Relaxed structures: Cm ScAl3N4(010) [wurtzite (11-20)] on Fd-3m Ge(110)

2 cells of ScAl3N4(010) on 5 of Ge(110), with [001] along [001]; the film is strained by +1.2% and −1.1% in the plane and +0.1% along its normal. The learned potential PET-MAD placed the film on the substrate, for up to three pairs of terminations. DFT then relaxed up to 6 Å on each side of the interface, with the rest of the substrate held and the rest of the film rigid, and the same atoms of each slab alone.

The strained slab of Cm ScAl3N4(010) [wurtzite (11-20)] alone (72 Al, 96 N and 24 Sc atoms), relaxed in r2SCAN+rVV10:
192
Lattice="0 5.658 0 -20.004 0 0 0 0 32" pbc="T T F"
Sc -19.756 5.507 6.983
Sc -9.754 5.507 6.983
N -15.378 1.701 7.05
N -5.376 1.701 7.05
N -10.237 1.778 7.317
N -0.235 1.778 7.317
N -12.753 0.005 7.359
N -2.751 0.005 7.359
Al -14.555 0.156 7.433
Al -4.553 0.156 7.433
N -17.833 5.586 7.369
N -7.831 5.586 7.369
Al -17.122 1.565 7.479
Al -7.12 1.565 7.479
Al -12.002 1.64 7.595
Al -2 1.64 7.595
Sc -14.762 2.802 8.65
Sc -4.76 2.802 8.65
N -10.306 4.498 8.672
N -0.304 4.498 8.672
Al -19.63 2.762 8.774
N -17.676 2.779 8.824
Al -9.628 2.762 8.774
N -7.674 2.779 8.824
Al -12.166 4.613 8.807
Al -2.164 4.613 8.807
Al -17.165 4.665 8.818
Al -7.163 4.665 8.818
N -15.258 4.795 8.81
N -5.256 4.795 8.81
N -12.686 2.782 8.87
N -2.684 2.782 8.87
N -15.285 1.731 10.327
N -5.283 1.731 10.327
Sc -19.726 5.605 10.298
Sc -9.724 5.605 10.298
Al -17.162 1.794 10.433
Al -7.16 1.795 10.433
N -10.202 1.967 10.422
N -0.2 1.967 10.422
N -17.65 5.596 10.435
Al -14.628 5.646 10.41
N -12.66 5.637 10.422
N -7.648 5.596 10.435
Al -4.626 5.646 10.41
N -2.658 5.637 10.422
Al -12.103 1.875 10.47
Al -2.101 1.875 10.47
Al -19.615 2.825 11.995
N -17.653 2.815 12.001
Sc -14.721 2.787 11.967
N -12.643 2.797 12.028
Al -9.613 2.825 11.995
N -7.651 2.815 12.001
Sc -4.719 2.787 11.967
N -2.641 2.797 12.028
N -10.274 4.567 11.964
N -0.272 4.567 11.964
Al -17.096 4.706 12.007
Al -12.149 4.657 12.011
Al -7.094 4.706 12.007
Al -2.147 4.657 12.011
N -15.192 4.801 12
N -5.19 4.801 12
Al -14.625 0.001 13.596
Al -4.623 0.001 13.596
N -15.299 1.729 13.596
N -5.297 1.729 13.596
Al -17.162 1.829 13.596
Al -7.16 1.829 13.596
Al -12.079 1.882 13.595
Al -2.077 1.882 13.595
N -10.171 1.968 13.596
N -0.168 1.968 13.596
Sc -19.693 5.616 13.596
N -17.613 5.614 13.595
Sc -9.691 5.616 13.596
N -7.611 5.614 13.595
N -12.664 5.655 13.596
N -2.662 5.655 13.596
Al -19.626 2.83 15.198
N -17.665 2.826 15.198
Sc -14.692 2.787 15.198
N -12.612 2.785 15.198
Al -9.624 2.83 15.198
N -7.663 2.826 15.198
Sc -4.69 2.787 15.198
N -2.61 2.785 15.198
N -10.298 4.558 15.198
N -0.296 4.558 15.198
Al -17.08 4.711 15.198
Al -12.161 4.658 15.198
Al -7.078 4.711 15.198
Al -2.159 4.658 15.198
N -15.171 4.797 15.198
N -5.17 4.797 15.198
Al -14.625 0.001 16.8
Al -4.623 0.001 16.8
N -15.299 1.729 16.801
N -5.297 1.729 16.801
Al -17.162 1.829 16.801
Al -7.16 1.829 16.801
Al -12.079 1.882 16.8
Al -2.077 1.882 16.8
N -10.171 1.968 16.801
N -0.168 1.968 16.801
Sc -19.693 5.616 16.801
N -17.613 5.614 16.8
Sc -9.691 5.616 16.801
N -7.611 5.614 16.8
N -12.664 5.655 16.8
N -2.662 5.655 16.8
Al -19.626 2.83 18.403
N -17.665 2.826 18.403
Sc -14.692 2.787 18.403
N -12.612 2.785 18.402
Al -9.624 2.83 18.403
N -7.663 2.826 18.403
Sc -4.69 2.787 18.403
N -2.61 2.785 18.402
N -10.298 4.558 18.403
N -0.296 4.558 18.403
Al -17.08 4.711 18.402
Al -12.161 4.658 18.403
Al -7.078 4.711 18.402
Al -2.159 4.658 18.403
N -15.171 4.797 18.403
N -5.17 4.797 18.403
Al -14.625 0.001 20.005
Al -4.623 0.001 20.005
N -15.299 1.729 20.005
N -5.297 1.729 20.005
Al -17.162 1.829 20.005
Al -7.16 1.829 20.005
Al -12.079 1.882 20.004
Al -2.077 1.882 20.004
N -10.171 1.968 20.005
N -0.168 1.968 20.005
Sc -19.693 5.616 20.005
N -17.613 5.614 20.004
Sc -9.691 5.616 20.005
N -7.611 5.614 20.004
N -12.664 5.655 20.005
N -2.662 5.655 20.005
Al -17.091 4.697 21.55
Al -7.089 4.697 21.55
Al -19.633 2.826 21.59
N -17.662 2.811 21.59
N -12.633 2.773 21.57
Al -9.631 2.826 21.59
N -7.66 2.811 21.59
N -2.631 2.773 21.57
Al -12.157 4.638 21.564
Al -2.155 4.638 21.564
N -15.186 4.789 21.591
N -5.184 4.789 21.591
Sc -14.709 2.767 21.658
Sc -4.707 2.767 21.658
N -10.28 4.572 21.657
N -0.278 4.572 21.657
N -17.668 5.619 23.142
N -7.666 5.619 23.142
Al -17.155 1.795 23.194
Al -12.159 1.846 23.198
Al -7.153 1.795 23.194
Al -2.156 1.846 23.198
N -10.248 1.979 23.197
N -0.245 1.979 23.197
Al -14.624 5.598 23.232
N -12.664 5.614 23.184
Al -4.622 5.598 23.232
N -2.663 5.614 23.184
N -15.291 1.69 23.314
N -5.289 1.69 23.314
Sc -19.751 5.635 23.336
Sc -9.749 5.635 23.336
Al -16.994 4.488 24.424
Al -6.992 4.488 24.424
Al -12.106 4.4 24.528
Al -2.104 4.4 24.528
N -17.735 2.844 24.649
N -7.733 2.844 24.649
Al -19.541 3.003 24.557
Al -9.539 3.003 24.557
N -12.817 2.763 24.654
N -2.815 2.763 24.654
N -15.231 4.643 24.713
N -5.229 4.643 24.713
N -10.36 4.547 24.932
N -0.357 4.547 24.932
Sc -14.756 2.707 25.008
Sc -4.754 2.707 25.008
